Relaxed structures from a DFT study of Sb on Al's site in In3AlAs4 (P-43m)

They can include metastable forms and reference structures, such as a clean host or a free molecule. Learned potentials proposed many of the starting structures, and made any amorphous part.

A periodic cell (Al5As24In18Sb, charge +2), relaxed in r2SCAN+rVV10:
48
Lattice="-5.9727 -5.9727 5.9727 -5.9727 5.9727 5.9727 -5.9727 0 -11.9455" pbc="T T T"
As -7.394 1.436 -7.39
In -8.907 -2.947 -6.027
Al -5.976 -0.001 -5.953
In -8.916 2.96 -5.898
As -10.425 -4.46 -4.454
As -7.404 -1.426 -4.53
As -10.513 1.415 -4.541
As -4.552 1.443 -4.546
In -3.044 -0.06 -3.038
In -8.95 0.004 -2.979
In -14.88 0.073 -3.034
In -11.872 2.965 -2.951
In -5.973 2.978 -2.977
In -11.986 -2.932 -2.935
As -10.494 -1.423 -1.424
As -4.578 -1.42 -1.435
As -13.352 1.43 -1.429
As -7.405 1.433 -1.434
As -10.514 4.553 -1.405
In -8.962 -2.997 0
Al -11.918 0.002 0.005
Al -6.003 -0.001 -0.001
In -8.961 2.969 -0.004
As -13.347 -1.422 1.433
As -7.427 -1.427 1.427
As -10.511 1.434 1.434
As -4.567 1.429 1.427
As -7.411 4.552 1.402
As -1.528 -1.512 1.517
In -5.928 -2.937 2.932
In -6.05 2.965 2.944
In -14.878 -0.06 3.038
In -8.967 0.004 2.981
In -3.031 0.079 3.031
In -11.949 2.977 2.975
As -7.494 -4.459 4.451
As -10.52 -1.423 4.527
As -4.548 -1.427 4.546
As -13.37 1.443 4.546
As -7.403 1.416 4.54
In -9.008 2.959 5.889
In -9.019 -2.947 6.018
Al -11.947 -0.001 5.955
Al -5.973 0.009 5.972
Sb -5.975 5.97 5.972
As -7.397 -1.434 7.392
As -10.52 1.431 7.388
As -10.42 -1.512 10.421

A periodic cell (Al5As24In18Sb), relaxed in r2SCAN+rVV10:
48
Lattice="-5.9727 -5.9727 5.9727 -5.9727 5.9727 5.9727 -5.9727 0 -11.9455" pbc="T T T"
As -7.379 1.383 -7.436
Sb -11.919 -5.941 -5.996
In -8.913 -2.938 -5.964
Al -5.952 -0.002 -6.001
In -8.887 2.916 -5.955
As -4.577 1.464 -4.597
As -7.37 -1.39 -4.543
As -10.517 1.425 -4.547
As -10.345 -4.366 -4.328
In -3.059 0.004 -3.061
In -5.988 -2.983 -2.989
In -14.88 -0.013 -2.996
In -8.966 0 -2.997
In -11.957 -2.912 -2.91
In -11.926 2.936 -2.935
As -4.54 -1.441 -1.453
As -7.409 1.438 -1.458
As -10.524 -1.36 -1.389
As -13.379 1.409 -1.388
As -10.497 4.528 -1.426
Al -5.982 -0.006 -0.066
In -8.971 -2.943 0.001
In -8.958 2.965 0.003
Al -11.948 0.02 0.062
As -13.385 -1.428 1.449
As -7.403 -1.38 1.399
As -4.546 1.386 1.366
As -7.421 4.539 1.427
As -10.511 1.441 1.464
In -5.972 -2.933 2.929
In -5.997 2.911 2.903
In -11.943 -2.978 2.988
In -8.954 -0.003 2.997
In -3.031 0.003 2.989
In -14.865 0.004 3.069
As -7.598 -4.369 4.362
As -4.399 4.327 4.388
As -10.562 -1.379 4.543
As -7.4 1.424 4.542
As -4.554 -1.439 4.553
As -13.354 1.47 4.605
In -9.028 -2.921 5.978
Al -11.966 0.016 6.006
Al -5.966 0 5.964
In -9.018 2.927 5.952
As -7.377 -1.436 7.378
As -10.525 1.393 7.442
As -7.519 4.387 7.512

A periodic cell (Al5As24In18Sb, charge -2), relaxed in r2SCAN+rVV10:
48
Lattice="-5.9727 -5.9727 5.9727 -5.9727 5.9727 5.9727 -5.9727 0 -11.9455" pbc="T T T"
As -7.343 1.382 -7.447
In -8.917 -2.815 -6.058
Al -5.897 0.038 -5.972
In -8.891 2.931 -6
Sb -11.383 5.559 -5.389
As -7.354 -1.338 -4.569
As -10.523 1.454 -4.546
As -10.238 -4.038 -4.237
In -6.04 -2.961 -2.968
In -8.987 -0.002 -3.01
In -12.039 -2.802 -2.916
In -2.896 0.17 -2.933
In -11.971 2.925 -2.908
As -4.537 -1.384 -1.509
As -10.542 -1.325 -1.362
As -13.424 1.387 -1.358
As -7.414 1.439 -1.449
As -10.518 4.521 -1.402
Al -5.953 0.004 -0.054
In -8.944 -2.95 -0.048
In -8.958 2.983 0.014
Al -11.962 0.035 0.093
As -4.519 1.448 1.309
As -10.474 -4.487 1.423
As -13.375 -1.448 1.449
As -7.404 -1.374 1.387
As -7.446 4.581 1.428
As -10.536 1.48 1.476
In -15.035 -0.038 2.905
In -6.003 2.932 2.851
In -11.926 -2.972 2.996
In -6.135 -3.003 3.013
In -8.973 0.007 2.972
In -3.045 0.048 2.958
As -4.384 4.303 4.319
As -10.528 -1.391 4.549
As -4.613 -1.373 4.488
As -13.407 1.395 4.528
As -7.412 1.451 4.513
As -7.213 -4.668 4.697
In -8.882 -3.01 5.808
In -9.066 2.951 5.907
Al -11.975 0.019 5.984
Al -5.977 0.03 5.971
As -7.455 -1.365 7.348
As -10.6 1.458 7.408
As -7.627 4.299 7.582
In -8.992 0.046 8.915

A periodic cell (Al5As24In18Sb, charge -1, atomic moments summing to 0.5 μB), relaxed in r2SCAN+rVV10:
48
Lattice="-5.9727 -5.9727 5.9727 -5.9727 5.9727 5.9727 -5.9727 0 -11.9455" pbc="T T T"
As -7.414 1.336 -7.412
Al -5.955 -0.011 -5.981
In -8.942 -2.962 -5.939
In -8.931 2.854 -5.933
As -13.321 -1.461 -4.589
As -4.585 1.436 -4.553
As -7.378 -1.395 -4.518
As -10.561 1.408 -4.495
As -10.339 -4.339 -4.228
In -6.016 -2.997 -2.953
In -14.878 -0.053 -3.01
In -3.092 -0.064 -3.017
In -8.997 -0.026 -2.972
In -12.066 3.015 -3.024
In -6.003 2.995 -2.984
In -12.008 -2.932 -2.857
As -4.558 -1.493 -1.397
As -13.397 1.419 -1.403
As -7.434 1.433 -1.448
As -10.546 4.476 -1.41
As -10.546 -1.384 -1.346
Al -5.99 0 -0.065
In -8.985 -2.965 0.042
In -8.975 2.96 0.027
Al -11.969 0.036 0.056
As -13.417 -1.436 1.434
As -7.422 -1.365 1.4
As -4.553 1.346 1.402
As -10.537 1.435 1.487
As -7.414 4.515 1.464
In -5.993 -2.939 2.941
In -2.916 -0.114 2.883
In -6.021 2.839 2.945
In -8.992 -0.026 3.022
In -14.903 -0.055 3.105
As -7.697 -4.326 4.332
As -4.367 4.246 4.347
As -4.512 -1.436 4.513
As -10.601 -1.397 4.572
As -13.389 1.439 4.626
As -7.452 1.395 4.582
Sb -5.468 -5.43 5.462
Al -5.935 -0.01 5.936
In -9.067 -2.934 6.027
Al -11.97 0.027 6.036
In -8.915 3.007 6.08
As -7.236 4.649 7.232
As -10.505 1.414 7.447

A periodic cell (Al5As24In18Sb, charge +1, atomic moments summing to 0.6 μB), relaxed in r2SCAN+rVV10:
48
Lattice="-5.9727 -5.9727 5.9727 -5.9727 5.9727 5.9727 -5.9727 0 -11.9455" pbc="T T T"
As -10.391 4.415 -7.525
As -7.386 1.416 -7.413
Sb -11.939 -5.958 -5.966
In -8.898 -2.92 -5.999
Al -11.942 0.015 -5.972
Al -5.953 0.012 -5.977
In -8.899 2.949 -5.933
As -13.357 -1.423 -4.555
As -4.555 1.461 -4.566
As -7.379 -1.392 -4.534
As -10.509 1.43 -4.546
As -10.369 -4.396 -4.395
In -5.979 -2.98 -2.994
In -14.874 0.047 -3.012
In -8.958 0.009 -2.986
In -3.048 -0.026 -3.042
In -11.969 -2.92 -2.924
In -11.892 2.952 -2.938
As -10.507 -1.39 -1.406
As -4.558 -1.424 -1.437
As -13.358 1.427 -1.4
As -7.406 1.441 -1.443
As -10.5 4.55 -1.417
In -8.959 -2.966 0
Al -11.93 0.013 0.039
Al -5.987 0.01 -0.027
In -8.959 2.975 -0.001
As -13.361 -1.425 1.444
As -7.41 -1.396 1.413
As -10.509 1.444 1.45
As -4.553 1.425 1.403
As -7.415 4.549 1.418
In -5.949 -2.928 2.933
In -6.022 2.953 2.936
In -11.94 -2.984 2.995
In -8.96 0.004 2.989
In -3.036 0.048 3.014
In -14.865 -0.02 3.051
As -7.538 -4.41 4.408
As -10.536 -1.398 4.538
As -7.403 1.427 4.543
As -4.556 -1.423 4.554
As -13.356 1.462 4.572
In -9.015 2.946 5.928
In -9.012 -2.927 5.999
Al -11.955 0.01 5.984
As -10.526 1.417 7.418
As -7.525 4.412 7.524

A periodic cell (Al5As24In18Sb), relaxed in r2SCAN+rVV10:
48
Lattice="-5.9727 -5.9727 5.9727 -5.9727 5.9727 5.9727 -5.9727 0 -11.9455" pbc="T T T"
As -7.434 1.413 -7.436
In -9.035 3.023 -6.1
In -8.899 -2.975 -6.045
Al -5.994 0.017 -6.005
As -7.382 -1.434 -4.569
As -10.477 1.395 -4.595
As -4.538 1.415 -4.594
As -10.33 -4.432 -4.406
In -3.032 -0.103 -3.079
In -8.946 -0.017 -3.019
In -11.869 2.875 -2.969
In -11.921 -2.922 -2.911
As -13.387 1.375 -1.466
As -7.398 1.431 -1.474
As -10.503 -1.358 -1.389
As -4.562 -1.437 -1.43
As -10.532 4.519 -1.433
In -8.965 -2.987 -0.037
Al -11.96 0.032 0.033
Al -5.987 0.027 -0.019
In -8.946 2.97 -0.021
Sb -0.777 0.753 0.735
As -13.374 -1.489 1.365
As -7.402 -1.433 1.379
As -10.502 1.443 1.43
As -4.539 1.419 1.415
As -7.368 4.491 1.408
In -11.939 -3.005 2.938
In -5.915 -2.973 2.883
In -14.867 -0.121 3.004
In -8.952 -0.022 2.952
In -11.944 2.984 2.969
In -5.868 3.023 3.031
In -3.089 -0.078 3.051
As -7.556 -4.418 4.317
As -10.593 -1.37 4.488
As -13.392 1.432 4.51
As -7.378 1.399 4.479
As -4.638 -1.478 4.607
As -4.725 4.667 4.697
In -9.057 -2.913 5.912
In -8.998 2.883 5.874
Al -11.991 0.027 5.967
Al -6.047 -0.002 6.017
As -7.449 -1.455 7.423
As -10.489 1.365 7.392
As -7.534 4.325 7.518
In -9.05 -0.132 9.038

A periodic cell (Al11As48In36Sb, charge +2), relaxed in r2SCAN+rVV10:
96
Lattice="5.9727 11.9455 5.9727 5.9727 5.9727 -11.9455 -5.9727 11.9455 -5.9727" pbc="T T T"
In 0.063 14.881 -14.879
As 1.433 16.488 -13.351
In -2.972 14.946 -11.95
In 2.934 9.012 -11.884
Al 0.003 11.947 -11.942
In 3 14.923 -11.928
Al 0.006 17.919 -11.926
In 2.984 20.896 -11.935
As 4.543 10.539 -10.514
As 1.427 13.372 -10.518
As -1.424 16.49 -10.514
As 4.545 16.496 -10.516
As 1.429 19.347 -10.511
As 4.542 22.458 -10.518
In -2.932 12.012 -9.013
In 0.021 14.946 -8.965
In 5.953 14.921 -8.97
In 2.984 17.916 -8.96
In 5.959 20.897 -8.96
In 2.985 23.879 -8.965
In 2.934 6.039 -8.906
In -0.004 8.974 -8.946
In 5.911 9.013 -8.902
In 2.978 11.963 -8.946
As 4.543 7.403 -7.376
As 1.433 10.517 -7.398
As 7.415 10.522 -7.39
As -1.401 13.375 -7.403
As 4.545 13.375 -7.396
As 1.435 16.493 -7.397
As 7.377 16.488 -7.405
As 4.538 19.345 -7.404
As 1.427 22.46 -7.407
As 7.39 22.466 -7.415
As 4.531 25.309 -7.399
Al 0.005 5.974 -5.971
In 2.982 8.973 -5.953
Sb -5.969 11.947 -5.971
Al 0.021 11.946 -5.968
Al 5.967 11.943 -5.972
In 2.986 14.931 -5.976
In 8.902 14.877 -6.038
In -2.928 14.986 -6.036
Al 0.002 17.916 -5.98
Al 5.951 17.916 -5.975
In 2.981 20.905 -5.988
In -2.932 8.907 -5.91
As 1.441 19.338 -4.554
As 4.546 22.451 -4.557
As 1.429 7.399 -4.546
As -1.404 10.515 -4.542
As 4.55 10.521 -4.54
As 1.436 13.374 -4.544
As 7.393 13.366 -4.532
As -4.453 13.468 -4.454
As 10.425 16.4 -4.458
As -1.416 16.495 -4.532
As 4.539 16.488 -4.548
As 7.376 19.348 -4.545
In 0.063 3.039 -3.04
In -2.973 5.971 -2.974
In 3.001 5.99 -2.996
In 0.019 8.95 -2.974
In 5.971 8.958 -2.989
In 2.988 11.944 -2.99
In 0.012 14.924 -2.99
In 5.958 14.932 -2.994
In 2.982 17.906 -2.99
In -0.064 20.85 -3.044
In -2.93 11.885 -2.932
As 1.517 22.372 -1.522
As 1.433 4.566 -1.431
As -1.425 7.404 -1.426
As 4.551 7.402 -1.429
As 1.431 10.522 -1.429
As -1.419 13.387 -1.421
As 4.543 13.372 -1.435
As 1.43 16.485 -1.432
As 7.391 16.477 -1.428
As -1.429 19.324 -1.43
As 4.548 19.336 -1.442
Al 0.003 5.986 0.002
In 2.977 8.948 -0.02
Al 0 11.936 -0.001
Al 5.972 11.943 -0.024
In 2.987 14.924 -0.015
Al 0 17.893 -0.002
As 1.428 7.406 1.427
As 4.542 10.516 1.403
As 1.419 13.387 1.418
As 7.401 13.375 1.403
As 4.532 16.494 1.415
As 1.428 19.324 1.427
In 2.929 11.883 2.928
In 2.974 5.968 2.972
As 4.454 13.462 4.453

A periodic cell (Al11As48In36Sb), relaxed in r2SCAN+rVV10:
96
Lattice="5.9727 11.9455 5.9727 5.9727 5.9727 -11.9455 -5.9727 11.9455 -5.9727" pbc="T T T"
As 1.586 19.532 -16.318
In 0.004 14.882 -14.879
In 3.032 17.919 -14.883
As 4.545 13.372 -13.371
As 1.427 16.492 -13.373
Al 0.013 11.95 -11.954
In 2.934 9.016 -11.934
Al 5.974 11.944 -11.943
In -2.986 14.928 -11.936
In 2.988 14.932 -11.946
Al 0.001 17.916 -11.94
In 2.988 20.91 -11.941
As 4.543 10.522 -10.51
As 1.433 13.373 -10.522
As -1.428 16.489 -10.515
As 4.549 16.485 -10.521
As 1.431 19.348 -10.517
As 4.546 22.47 -10.515
In 0.008 8.958 -8.961
In -2.921 11.946 -9.021
In 2.983 11.951 -8.955
In -0.001 14.919 -8.969
In 5.97 14.926 -8.958
In 2.994 17.915 -8.968
In 5.974 20.905 -8.965
In 2.984 23.891 -8.955
In 2.928 5.982 -8.897
In 5.963 9.029 -8.884
As 10.368 19.499 -7.544
As 4.543 7.402 -7.393
As 1.427 10.517 -7.399
As -1.429 13.371 -7.399
As 4.542 13.372 -7.397
As 1.438 16.47 -7.426
As 7.401 16.487 -7.403
As 4.553 19.344 -7.41
As 1.428 22.459 -7.399
As 7.381 22.494 -7.425
As 4.531 25.294 -7.368
As 7.407 10.567 -7.349
Al 0.002 5.972 -5.962
In -2.924 8.9 -5.973
In 2.975 8.951 -5.966
Sb -5.952 11.935 -5.971
Al 0.002 11.944 -5.969
In 2.986 14.93 -5.973
In 8.896 14.87 -5.979
In -2.922 14.994 -5.975
Al 0.032 17.912 -6.009
Al 5.974 17.915 -5.975
In 3.006 20.913 -5.983
Al 5.942 11.947 -5.94
As 1.462 19.312 -4.599
As 4.598 22.451 -4.58
As 1.422 7.4 -4.534
As -1.432 10.519 -4.544
As 4.524 10.504 -4.535
As 7.358 13.35 -4.515
As 1.426 13.375 -4.54
As -1.38 16.536 -4.54
As 4.55 16.485 -4.548
As 7.405 19.343 -4.548
As 10.343 16.329 -4.382
In 0.001 20.832 -3.062
In 0.01 3.038 -3.035
In -2.986 5.983 -2.99
In 2.988 5.976 -2.986
In -0.004 8.961 -2.983
In 5.972 8.958 -2.986
In 2.979 11.944 -2.978
In 0.004 14.939 -2.984
In 5.968 14.942 -2.97
In -2.982 17.921 -2.982
In 2.994 17.917 -2.992
As 1.608 22.275 -1.62
As 1.432 4.547 -1.426
As 4.548 7.399 -1.431
As 1.426 10.511 -1.424
As -1.401 13.387 -1.401
As 4.54 13.372 -1.422
As 1.434 16.499 -1.43
As 7.376 16.477 -1.38
As 4.586 19.314 -1.445
As -1.422 19.352 -1.427
In 2.988 8.954 -0.002
Al 0.003 11.941 0.001
Al 5.973 11.942 0
In 2.986 14.934 -0.002
Al 0.003 17.918 0.001
As 1.43 7.397 1.431
As 4.546 10.513 1.427
As 1.407 13.381 1.403
As 7.399 13.368 1.434
As 4.527 16.52 1.407
As 1.427 19.355 1.424
In 2.942 11.936 2.94

A periodic cell (Al11As48In36Sb, charge +1, atomic moments summing to 0.6 μB), relaxed in r2SCAN+rVV10:
96
Lattice="5.9727 11.9455 5.9727 5.9727 5.9727 -11.9455 -5.9727 11.9455 -5.9727" pbc="T T T"
In 0.031 14.877 -14.873
As 1.432 16.487 -13.362
In 2.936 9.011 -11.912
Al 0.006 11.945 -11.945
In -2.98 14.936 -11.943
In 2.994 14.926 -11.936
Al 0.001 17.916 -11.936
In 2.986 20.902 -11.936
As 4.543 10.528 -10.512
As 1.43 13.37 -10.52
As -1.426 16.488 -10.514
As 4.548 16.489 -10.518
As 1.428 19.343 -10.515
As 4.545 22.464 -10.516
In 0.003 8.963 -8.953
In -2.927 11.976 -9.014
In 2.982 11.955 -8.951
In 0.013 14.933 -8.967
In 5.961 14.922 -8.964
In 2.989 17.915 -8.964
In 5.966 20.9 -8.96
In 2.983 23.881 -8.957
In 2.931 6.003 -8.9
In 5.941 9.016 -8.898
As 4.542 7.402 -7.388
As 1.432 10.515 -7.399
As 7.41 10.541 -7.37
As -1.415 13.374 -7.403
As 4.544 13.371 -7.395
As 1.437 16.483 -7.409
As 7.39 16.483 -7.403
As 4.546 19.341 -7.404
As 1.425 22.458 -7.4
As 7.384 22.478 -7.417
As 4.529 25.297 -7.38
Al 0 5.972 -5.966
In 2.979 8.959 -5.96
Sb -5.968 11.943 -5.968
Al 0.009 11.943 -5.972
Al 5.954 11.943 -5.955
In 2.985 14.928 -5.974
In 8.898 14.87 -6.002
In -2.925 14.988 -6.004
Al 0.018 17.915 -5.991
Al 5.967 17.914 -5.973
In 2.992 20.905 -5.984
In -2.928 8.904 -5.941
As 1.451 19.326 -4.571
As 4.57 22.447 -4.566
As 1.424 7.397 -4.542
As -1.417 10.515 -4.541
As 4.536 10.51 -4.537
As 1.429 13.371 -4.544
As 7.374 13.354 -4.521
As -1.397 16.514 -4.535
As 4.545 16.486 -4.548
As 7.394 19.345 -4.543
As -4.41 13.512 -4.409
As 10.38 16.352 -4.41
In 0.033 3.039 -3.037
In -2.98 5.974 -2.98
In 2.995 5.982 -2.991
In 0.01 8.954 -2.979
In 5.971 8.956 -2.988
In 2.982 11.942 -2.984
In 0.01 14.93 -2.987
In 5.961 14.934 -2.981
In 2.989 17.908 -2.99
In -0.03 20.844 -3.047
In -2.932 11.914 -2.932
As 1.564 22.325 -1.565
As 1.433 4.555 -1.43
As -1.426 7.401 -1.426
As 4.551 7.398 -1.429
As 1.427 10.516 -1.425
As -1.41 13.388 -1.41
As 4.542 13.368 -1.427
As 1.431 16.491 -1.427
As 7.38 16.475 -1.402
As -1.427 19.338 -1.427
As 4.566 19.324 -1.444
Al 0.001 5.976 0.001
In 2.982 8.948 -0.011
Al 0.001 11.939 0.001
Al 5.973 11.942 -0.006
In 2.986 14.926 -0.007
Al 0.002 17.909 0.002
As 1.427 7.399 1.428
As 4.542 10.511 1.416
As 1.412 13.383 1.413
As 7.402 13.372 1.422
As 4.528 16.505 1.411
As 1.429 19.341 1.43
In 2.934 11.908 2.934
In 2.982 5.97 2.982
As 4.417 13.498 4.417

A periodic cell (Al5As24In18Sb), relaxed in r2SCAN+rVV10:
48
Lattice="-5.9727 -5.9727 5.9727 -5.9727 5.9727 5.9727 -5.9727 0 -11.9455" pbc="T T T"
In -8.852 -0.062 -9.064
As -10.328 4.266 -7.58
As -10.438 -1.442 -7.447
As -7.386 1.363 -7.403
Al -11.865 -0.01 -6.023
Al -5.935 -0.004 -5.976
In -8.908 -2.955 -5.922
In -8.889 2.878 -5.909
As -13.151 4.711 -4.737
As -13.284 -1.464 -4.6
As -4.557 1.453 -4.557
As -7.348 -1.398 -4.508
As -10.521 1.409 -4.507
As -10.346 -4.393 -4.244
In -3.069 -0.062 -3.046
In -14.831 -0.042 -3.037
In -8.95 -0.005 -2.971
In -11.97 3.056 -3.049
In -11.977 -2.922 -2.857
As -4.525 -1.47 -1.408
As -10.504 -1.374 -1.366
As -7.391 1.447 -1.445
As -13.368 1.465 -1.445
As -10.504 4.498 -1.399
Sb -17.347 0.531 -0.525
Al -5.957 0.005 -0.055
In -8.954 -2.959 0.029
Al -11.933 0.068 0.016
In -8.924 2.979 0.025
As -13.366 -1.404 1.417
As -7.391 -1.374 1.403
As -4.526 1.367 1.406
As -7.362 4.549 1.447
As -10.496 1.451 1.465
In -5.975 -2.945 2.949
In -6.013 2.857 2.933
In -11.945 -2.96 2.984
In -8.961 -0.013 3
In -11.939 2.979 3.015
In -14.845 -0.06 3.116
As -7.641 -4.396 4.386
As -10.555 -1.387 4.558
As -7.41 1.393 4.567
As -13.347 1.454 4.618
In -9.038 -2.927 6.019
Al -11.903 0.058 6.026
In -8.847 3.05 6.017
As -10.435 1.468 7.437

A periodic cell (Al5As24In18Sb, charge +2), relaxed in HSE06:
48
Lattice="-5.9727 -5.9727 5.9727 -5.9727 5.9727 5.9727 -5.9727 0 -11.9455" pbc="T T T"
As -7.397 1.433 -7.397
In -8.905 -2.942 -6.024
Al -5.971 0 -5.958
In -8.914 2.954 -5.903
As -10.432 -4.464 -4.462
As -7.402 -1.424 -4.533
As -10.509 1.419 -4.538
As -4.55 1.446 -4.545
In -3.045 -0.059 -3.039
In -8.95 -0.003 -2.977
In -5.969 2.979 -2.974
In -11.988 -2.932 -2.935
In -11.874 2.959 -2.948
As -16.404 -1.502 -1.512
As -10.499 -1.424 -1.423
As -4.57 -1.427 -1.437
As -13.36 1.43 -1.429
As -7.408 1.436 -1.436
As -10.511 4.549 -1.413
In -8.961 -2.996 -0.002
Al -11.924 0.001 0.009
Al -5.998 0.001 -0.007
In -8.962 2.969 -0.002
As -13.353 -1.428 1.436
As -7.422 -1.428 1.422
As -10.511 1.436 1.435
As -4.559 1.43 1.426
As -7.411 4.547 1.411
As -1.515 -1.503 1.509
In -5.928 -2.933 2.932
In -6.045 2.959 2.944
In -14.876 -0.059 3.038
In -8.968 -0.004 2.976
In -3.033 0.07 3.03
In -11.951 2.978 2.971
As -7.487 -4.463 4.458
As -10.52 -1.42 4.532
As -4.549 -1.428 4.549
As -13.37 1.446 4.544
As -7.41 1.42 4.536
In -9.008 2.955 5.897
Sb -5.975 -5.965 5.972
In -9.017 -2.941 6.018
Al -11.952 0.001 5.96
Al -5.974 0.015 5.972
As -7.398 -1.431 7.393
As -10.52 1.433 7.395
In -8.911 0.067 8.912

A periodic cell (Al5As24In18Sb, charge +1, net moment 1 μB), relaxed in HSE06:
48
Lattice="-5.9727 -5.9727 5.9727 -5.9727 5.9727 5.9727 -5.9727 0 -11.9455" pbc="T T T"
As -10.391 4.415 -7.525
As -7.386 1.416 -7.413
Sb -11.939 -5.958 -5.966
In -8.898 -2.92 -5.999
Al -11.942 0.015 -5.972
Al -5.953 0.012 -5.977
In -8.899 2.949 -5.933
As -13.357 -1.423 -4.555
As -4.555 1.461 -4.566
As -7.379 -1.392 -4.534
As -10.509 1.43 -4.546
As -10.369 -4.396 -4.395
In -5.979 -2.98 -2.994
In -14.874 0.047 -3.012
In -8.958 0.009 -2.986
In -3.048 -0.026 -3.042
In -11.969 -2.92 -2.924
In -11.892 2.952 -2.938
As -10.507 -1.39 -1.406
As -4.558 -1.424 -1.437
As -13.358 1.427 -1.4
As -7.406 1.441 -1.443
As -10.5 4.55 -1.417
In -8.959 -2.966 0
Al -11.93 0.013 0.039
Al -5.987 0.01 -0.027
In -8.959 2.975 -0.001
As -13.361 -1.425 1.444
As -7.41 -1.396 1.413
As -10.509 1.444 1.45
As -4.553 1.425 1.403
As -7.415 4.549 1.418
In -5.949 -2.928 2.933
In -6.022 2.953 2.936
In -11.94 -2.984 2.995
In -8.96 0.004 2.989
In -3.036 0.048 3.014
In -14.865 -0.02 3.051
As -7.538 -4.41 4.408
As -10.536 -1.398 4.538
As -7.403 1.427 4.543
As -4.556 -1.423 4.554
As -13.356 1.462 4.572
In -9.015 2.946 5.928
In -9.012 -2.927 5.999
Al -11.955 0.01 5.984
As -10.526 1.417 7.418
As -7.525 4.412 7.524

A periodic cell (Al5As24In18Sb), relaxed in HSE06:
48
Lattice="-5.9727 -5.9727 5.9727 -5.9727 5.9727 5.9727 -5.9727 0 -11.9455" pbc="T T T"
As -7.379 1.383 -7.436
Sb -11.919 -5.941 -5.996
In -8.913 -2.938 -5.964
Al -5.952 -0.002 -6.001
In -8.887 2.916 -5.955
As -4.577 1.464 -4.597
As -7.37 -1.39 -4.543
As -10.517 1.425 -4.547
As -10.345 -4.366 -4.328
In -3.059 0.004 -3.061
In -5.988 -2.983 -2.989
In -14.88 -0.013 -2.996
In -8.966 0 -2.997
In -11.957 -2.912 -2.91
In -11.926 2.936 -2.935
As -4.54 -1.441 -1.453
As -7.409 1.438 -1.458
As -10.524 -1.36 -1.389
As -13.379 1.409 -1.388
As -10.497 4.528 -1.426
Al -5.982 -0.006 -0.066
In -8.971 -2.943 0.001
In -8.958 2.965 0.003
Al -11.948 0.02 0.062
As -13.385 -1.428 1.449
As -7.403 -1.38 1.399
As -4.546 1.386 1.366
As -7.421 4.539 1.427
As -10.511 1.441 1.464
In -5.972 -2.933 2.929
In -5.997 2.911 2.903
In -11.943 -2.978 2.988
In -8.954 -0.003 2.997
In -3.031 0.003 2.989
In -14.865 0.004 3.069
As -7.598 -4.369 4.362
As -4.399 4.327 4.388
As -10.562 -1.379 4.543
As -7.4 1.424 4.542
As -4.554 -1.439 4.553
As -13.354 1.47 4.605
In -9.028 -2.921 5.978
Al -11.966 0.016 6.006
Al -5.966 0 5.964
In -9.018 2.927 5.952
As -7.377 -1.436 7.378
As -10.525 1.393 7.442
As -7.519 4.387 7.512

A periodic cell (Al5As24In18Sb, charge -2), relaxed in HSE06:
48
Lattice="-5.9727 -5.9727 5.9727 -5.9727 5.9727 5.9727 -5.9727 0 -11.9455" pbc="T T T"
As -7.354 1.39 -7.446
In -8.916 -2.819 -6.049
Al -5.903 0.04 -5.98
In -8.901 2.939 -5.995
Sb -11.371 5.555 -5.382
As -7.351 -1.339 -4.567
As -10.523 1.453 -4.545
As -10.227 -4.047 -4.227
In -6.04 -2.962 -2.965
In -8.987 -0.005 -3.009
In -12.033 -2.808 -2.919
In -2.909 0.167 -2.943
In -11.968 2.936 -2.918
As -4.534 -1.388 -1.508
As -7.413 1.439 -1.456
As -10.543 -1.329 -1.363
As -13.417 1.396 -1.364
As -10.514 4.518 -1.402
In -8.944 -2.953 -0.051
Al -5.953 0.005 -0.054
In -8.954 2.982 0.014
Al -11.963 0.037 0.091
As -4.518 1.447 1.317
As -10.477 -4.487 1.415
As -13.37 -1.453 1.449
As -7.409 -1.375 1.386
As -7.447 4.579 1.434
As -10.535 1.483 1.479
In -15.031 -0.05 2.905
In -6.001 2.934 2.861
In -11.921 -2.974 2.996
In -6.126 -2.994 3.003
In -8.972 0.008 2.974
In -3.042 0.039 2.959
As -4.392 4.31 4.33
As -10.531 -1.386 4.548
As -4.609 -1.38 4.49
As -13.412 1.391 4.525
As -7.417 1.453 4.516
As -7.244 -4.636 4.663
In -8.896 -3.003 5.812
In -9.065 2.95 5.918
Al -11.978 0.024 5.988
Al -5.978 0.026 5.97
As -7.454 -1.374 7.347
As -10.592 1.448 7.419
As -7.614 4.311 7.571
In -8.984 0.035 8.923

A periodic cell (Al5As24In18Sb, charge -1, net moment 1 μB), relaxed in HSE06:
48
Lattice="-5.9727 -5.9727 5.9727 -5.9727 5.9727 5.9727 -5.9727 0 -11.9455" pbc="T T T"
As -7.415 1.336 -7.42
Al -5.959 -0.01 -5.983
In -8.944 -2.963 -5.944
In -8.928 2.859 -5.938
As -13.331 -1.455 -4.581
As -4.583 1.44 -4.556
As -7.383 -1.4 -4.524
As -10.561 1.416 -4.498
As -10.342 -4.343 -4.236
In -6.014 -2.992 -2.953
In -3.088 -0.055 -3.018
In -14.885 -0.05 -3.006
In -8.994 -0.021 -2.979
In -12.067 3.011 -3.019
In -6.001 2.994 -2.983
In -12.005 -2.932 -2.864
As -4.549 -1.492 -1.398
As -10.543 -1.381 -1.354
As -13.398 1.417 -1.403
As -7.435 1.434 -1.448
As -10.547 4.478 -1.416
Al -5.987 -0.001 -0.063
In -8.982 -2.962 0.037
In -8.977 2.963 0.024
Al -11.97 0.033 0.057
As -13.417 -1.439 1.439
As -7.415 -1.372 1.403
As -4.546 1.343 1.404
As -10.536 1.437 1.487
As -7.421 4.512 1.465
In -5.99 -2.943 2.945
In -2.921 -0.122 2.89
In -6.014 2.845 2.942
In -8.984 -0.022 3.019
In -14.903 -0.05 3.101
As -7.686 -4.333 4.341
As -4.372 4.251 4.353
As -4.519 -1.436 4.518
As -10.595 -1.395 4.567
As -13.386 1.441 4.623
As -7.449 1.404 4.58
Sb -5.468 -5.438 5.465
Al -5.941 -0.01 5.942
In -9.064 -2.935 6.023
Al -11.972 0.023 6.036
In -8.917 3.005 6.084
As -7.253 4.63 7.252
As -10.507 1.413 7.445
